Relaxed structures: Fm-3m CaO(100) on P21/c Ag2SiS3(001)

4 cells of CaO(100) on 1 of Ag2SiS3(001), with [01-1] along [100]; the film is strained by −2.5% and −2.8% in the plane and +1.6% along its normal. The learned potential PET-MAD placed the film on the substrate, for up to three pairs of terminations. DFT then relaxed up to 6 Å on each side of the interface, with the rest of the substrate held and the rest of the film rigid, and the same atoms of each slab alone.

The interface (16 Ag, 32 Ca, 32 O, 24 S and 8 Si atoms), relaxed in r2SCAN+rVV10:
112
Lattice="6.5875 0 0 0 6.6115 0 0 0 56" pbc="T T F"
Ag 4.303 3.221 7.508
S 2.569 4.848 7.642
S 6.163 1.689 7.668
Ag 0.416 3.919 8.509
S 3.099 1.187 9.299
Si 5.276 1.073 9.466
Si 3.235 5.642 9.461
S 5.388 5.536 9.735
Ag 1.721 2.577 10.883
S 5.896 2.011 11.237
S 2.267 4.996 11.217
Ag 0.806 0.223 12.406
Ag 4.195 3.529 12.375
S 2.739 1.676 13.502
S 5.68 5.317 13.554
Ag 3.27 5.88 14.034
S 6.185 2.176 14.994
Si 1.756 2.28 15.254
Si 6.295 4.332 15.291
S 1.866 4.436 15.55
Ag 4.781 0.731 16.511
S 2.371 1.294 16.991
S 5.312 4.935 17.043
Ag 0.658 6.388 18.139
Ag 3.855 3.083 18.17
S 5.789 1.629 19.266
S 2.142 4.6 19.318
Ag 6.32 4.037 19.798
S 2.647 1.13 20.759
Si 4.806 1.026 21.018
Si 2.757 5.585 21.055
S 4.916 5.482 21.315
Ag 1.243 2.574 22.275
S 5.421 2.011 22.755
S 1.774 4.982 22.807
Ag 0.318 0.223 23.934
Ag 3.708 3.529 23.903
S 2.247 1.687 25.045
S 5.187 5.323 25.069
Ag 2.742 5.854 25.514
S 5.702 2.192 26.523
Si 1.267 2.287 26.811
Si 5.787 4.351 26.827
S 1.364 4.449 27.114
Ag 4.218 0.639 27.813
S 1.926 1.299 28.522
S 4.733 4.907 28.54
Ag 0.063 6.414 29.223
Ca 1.813 1.499 31.519
Ca 1.825 4.742 31.532
Ca 5.068 4.74 31.532
O 0.147 6.423 31.486
Ca 5.059 1.497 31.558
O 0.146 3.12 31.617
O 3.441 3.118 31.646
O 3.441 6.428 31.596
O 1.787 1.46 33.944
O 5.093 1.46 33.933
O 1.788 4.781 33.93
O 5.093 4.78 33.946
Ca 3.438 6.426 33.946
Ca 0.148 3.121 33.952
Ca 3.438 3.121 33.971
Ca 0.148 6.425 33.952
Ca 1.793 1.467 36.372
Ca 5.087 1.467 36.372
O 0.146 3.12 36.372
O 3.44 3.12 36.372
Ca 1.793 4.773 36.372
Ca 5.087 4.773 36.372
O 0.146 6.426 36.372
O 3.44 6.426 36.372
O 1.793 1.467 38.806
O 5.087 1.467 38.806
Ca 0.146 3.12 38.806
Ca 3.44 3.12 38.806
O 1.793 4.773 38.806
O 5.087 4.773 38.806
Ca 0.146 6.426 38.806
Ca 3.44 6.426 38.806
Ca 1.793 1.467 41.24
Ca 5.087 1.467 41.24
O 0.146 3.12 41.24
O 3.44 3.12 41.24
Ca 1.793 4.773 41.24
Ca 5.087 4.773 41.24
O 0.146 6.426 41.24
O 3.44 6.426 41.24
O 1.793 1.467 43.674
O 5.087 1.467 43.674
Ca 0.146 3.12 43.674
Ca 3.44 3.12 43.674
O 1.793 4.773 43.674
O 5.087 4.773 43.674
Ca 0.146 6.426 43.674
Ca 3.44 6.426 43.674
Ca 1.794 1.466 46.095
Ca 5.087 1.466 46.095
O 0.146 3.12 46.079
O 3.44 3.12 46.079
Ca 1.794 4.772 46.095
Ca 5.087 4.772 46.095
O 0.146 6.426 46.079
O 3.44 6.426 46.079
O 1.793 1.464 48.46
O 5.087 1.464 48.46
Ca 0.148 3.117 48.502
Ca 3.442 3.117 48.502
O 1.793 4.77 48.46
O 5.087 4.77 48.46
Ca 0.148 6.423 48.502
Ca 3.442 6.423 48.502

The strained slab of Fm-3m CaO(100) alone (32 Ca and 32 O atoms), relaxed in r2SCAN+rVV10:
64
Lattice="6.5875 0 0 0 6.6115 0 0 0 30.24" pbc="T T F"
Ca 1.792 1.473 6.653
Ca 5.086 1.473 6.652
O 0.145 3.126 6.678
O 3.439 3.126 6.678
Ca 1.792 4.778 6.652
Ca 5.086 4.779 6.652
O 0.145 6.431 6.678
O 3.439 6.431 6.678
O 1.792 1.473 9.041
O 5.085 1.473 9.041
O 1.792 4.779 9.041
O 5.085 4.779 9.041
Ca 0.145 3.126 9.052
Ca 3.439 3.126 9.052
Ca 0.145 6.432 9.051
Ca 3.439 6.432 9.052
Ca 1.792 1.474 11.47
Ca 5.085 1.474 11.47
O 0.145 3.127 11.47
O 3.439 3.127 11.47
Ca 1.792 4.779 11.47
Ca 5.085 4.779 11.47
O 0.145 6.432 11.47
O 3.439 6.432 11.47
O 1.792 1.474 13.904
O 5.085 1.474 13.904
Ca 0.145 3.127 13.904
Ca 3.439 3.127 13.904
O 1.792 4.779 13.904
O 5.085 4.779 13.904
Ca 0.145 6.432 13.904
Ca 3.439 6.432 13.904
Ca 1.792 1.474 16.338
Ca 5.085 1.474 16.338
O 0.145 3.127 16.338
O 3.439 3.127 16.338
Ca 1.792 4.779 16.338
Ca 5.085 4.779 16.338
O 0.145 6.432 16.338
O 3.439 6.432 16.338
O 1.792 1.474 18.772
O 5.085 1.474 18.772
Ca 0.145 3.127 18.772
Ca 3.439 3.127 18.772
O 1.792 4.779 18.772
O 5.085 4.779 18.772
Ca 0.145 6.432 18.772
Ca 3.439 6.432 18.772
Ca 1.792 1.472 21.193
Ca 5.086 1.472 21.193
O 0.145 3.127 21.178
O 3.439 3.127 21.178
Ca 1.792 4.778 21.193
Ca 5.086 4.778 21.193
O 0.145 6.432 21.178
O 3.439 6.432 21.178
O 1.792 1.471 23.558
O 5.086 1.471 23.558
Ca 0.146 3.123 23.6
Ca 3.44 3.123 23.6
O 1.792 4.777 23.558
O 5.086 4.777 23.558
Ca 0.146 6.429 23.6
Ca 3.44 6.429 23.6

The interface (16 Ag, 32 Ca, 32 O, 24 S and 8 Si atoms), relaxed in r2SCAN+rVV10:
112
Lattice="6.5875 0 0 0 6.6115 0 0 0 56" pbc="T T F"
Ag 1.052 6.537 7.514
S 6.018 1.668 7.591
S 2.569 4.672 7.734
Ag 0.326 3.821 8.522
S 3.085 1.165 9.296
Si 5.247 1.034 9.431
Si 3.2 5.605 9.501
S 5.347 5.491 9.744
Ag 1.731 2.574 10.886
S 5.893 2.005 11.181
S 2.252 4.991 11.275
Ag 0.806 0.223 12.404
Ag 4.195 3.529 12.373
S 2.739 1.676 13.501
S 5.68 5.317 13.552
Ag 3.27 5.88 14.032
S 6.185 2.176 14.993
Si 1.756 2.28 15.252
Si 6.295 4.332 15.29
S 1.866 4.436 15.549
Ag 4.781 0.731 16.509
S 2.371 1.294 16.989
S 5.312 4.935 17.041
Ag 0.658 6.388 18.137
Ag 3.855 3.083 18.169
S 5.789 1.629 19.265
S 2.142 4.6 19.317
Ag 6.32 4.037 19.797
S 2.647 1.13 20.757
Si 4.806 1.026 21.016
Si 2.757 5.585 21.054
S 4.916 5.482 21.313
Ag 1.243 2.574 22.274
S 5.421 2.011 22.754
S 1.774 4.982 22.805
Ag 0.318 0.223 23.933
Ag 3.708 3.529 23.902
S 2.25 1.679 25.038
S 5.191 5.318 25.071
Ag 2.745 5.843 25.514
S 5.693 2.19 26.517
Si 1.262 2.276 26.799
Si 5.787 4.345 26.831
S 1.367 4.434 27.113
Ag 4.178 0.667 27.809
S 1.825 1.196 28.495
S 4.812 4.987 28.553
Ag 3.32 3.103 29.22
Ca 1.647 1.493 31.521
O 3.323 3.167 31.483
Ca 5.005 4.838 31.522
Ca 1.648 4.851 31.529
Ca 5.002 1.484 31.553
O 0.033 3.164 31.612
O 0.032 6.473 31.642
O 3.327 6.473 31.592
O 1.686 1.519 33.941
O 4.965 1.519 33.929
Ca 0.033 3.167 33.947
Ca 3.324 3.167 33.948
O 1.686 4.813 33.925
O 4.965 4.812 33.941
Ca 3.325 6.47 33.942
Ca 0.033 6.47 33.966
Ca 1.679 1.513 36.367
Ca 4.973 1.513 36.367
O 0.032 3.166 36.367
O 3.326 3.166 36.367
Ca 1.679 4.818 36.367
Ca 4.973 4.818 36.367
O 0.032 6.471 36.367
O 3.326 6.471 36.367
O 1.679 1.513 38.801
O 4.973 1.513 38.801
Ca 0.032 3.166 38.801
Ca 3.326 3.166 38.801
O 1.679 4.818 38.801
O 4.973 4.818 38.801
Ca 0.032 6.471 38.801
Ca 3.326 6.471 38.801
Ca 1.679 1.513 41.235
Ca 4.973 1.513 41.235
O 0.032 3.166 41.235
O 3.326 3.166 41.235
Ca 1.679 4.818 41.235
Ca 4.973 4.818 41.235
O 0.032 6.471 41.235
O 3.326 6.471 41.235
O 1.679 1.513 43.669
O 4.973 1.513 43.669
Ca 0.032 3.166 43.669
Ca 3.326 3.166 43.669
O 1.679 4.818 43.669
O 4.973 4.818 43.669
Ca 0.032 6.471 43.669
Ca 3.326 6.471 43.669
Ca 1.679 1.511 46.09
Ca 4.973 1.511 46.09
O 0.032 3.165 46.075
O 3.326 3.165 46.075
Ca 1.679 4.817 46.09
Ca 4.973 4.817 46.09
O 0.032 6.471 46.075
O 3.326 6.471 46.075
O 1.679 1.51 48.456
O 4.973 1.51 48.456
Ca 0.033 3.162 48.497
Ca 3.327 3.162 48.497
O 1.679 4.816 48.456
O 4.973 4.816 48.456
Ca 0.033 6.468 48.497
Ca 3.327 6.468 48.497
